Relaxed point defects in LaCa3Hf4O12 (Pm)

Each is one defect in a periodic cell, named by the atoms that it adds and removes. Nearby atoms may have rearranged, and its site needn't be the most stable one. Unless it was free, the lattice is the bulk crystal's, which may come from another functional.

One O vacancy (Ca12Hf16La4O47), relaxed in r2SCAN:
79
Lattice="-0.0519 0 11.2507 5.7116 -8.0634 5.5988 -0.1039 16.1269 22.5014" pbc="T T T"
O 1.621 -1.637 3.995
O 3.002 -4.04 5.041
La 0.202 -0.026 5.603
Hf 2.866 -2.063 5.663
O 1.085 2.405 6.718
O 4.038 -5.668 7.263
Hf -0.011 2.076 8.447
Hf -0.028 5.994 8.419
O 0.263 4.042 9.032
O 1.639 -1.518 9.597
O 1.641 1.608 9.555
O 3.055 -4.029 10.628
Hf 2.845 -2.055 11.229
La 0.35 0.117 11.155
Ca 5.421 -4.035 11.26
O 2.761 -0.067 11.806
O 1.077 5.62 12.323
O 1.128 2.393 12.401
O 3.979 -5.591 12.908
O 3.964 -2.535 12.925
Ca 2.541 4.199 13.998
Hf -0.022 2.052 14.055
Ca 3.041 -0.047 14.158
O 0.183 4.021 14.624
O 1.699 6.399 15.085
O 1.519 1.438 15.31
O 4.516 -6.383 15.725
O 4.48 -1.686 15.735
O 4.436 1.683 15.719
O 2.929 4.047 16.314
Hf 2.775 2.059 16.844
Ca 5.407 -4.092 16.915
Hf 2.747 6.053 16.865
La 0.025 8.163 16.988
O 2.653 -0.019 17.434
O 0.986 5.705 17.932
O 3.944 -2.568 18.547
O 3.943 2.429 18.504
O 5.457 -0.033 19.046
Hf 5.636 -2.034 19.628
Ca 3.021 0.099 19.805
Ca 2.621 3.878 19.789
O 0.088 12.125 20.27
O 1.62 6.491 20.808
O 1.652 9.682 20.82
O 4.428 1.583 21.193
O 4.48 -1.629 21.312
O 3.084 4.059 22.032
La 0.173 8.155 22.231
Ca 5.47 4.103 22.436
Hf 2.764 6.008 22.485
Hf 3.081 2.064 22.831
O 2.629 8.091 23.004
O 1.018 10.467 23.544
O 1.036 13.718 23.584
O 3.879 5.846 24.216
O 5.434 -0.022 25.009
Hf 5.248 2.132 25.014
Ca 2.487 12.056 25.247
Hf 5.611 5.997 25.329
Ca 3.039 8.027 25.315
Hf -0.104 10.054 25.27
O 0.096 12.064 25.768
O 1.622 9.645 26.361
O 4.455 6.463 27.021
Ca 5.297 4.003 28.125
Hf 2.711 10.092 28.106
O 2.554 8.073 28.67
O 1.077 10.518 29.246
O 0.994 13.767 29.263
O 3.845 5.578 29.799
O 5.407 8.046 30.382
Hf 5.57 6.006 30.858
Ca 2.361 11.876 30.867
Ca 2.966 8.127 30.994
O 4.414 6.435 32.563
O 4.423 9.681 32.582
Hf 2.717 10.125 33.709
O 5.389 8.096 36.08
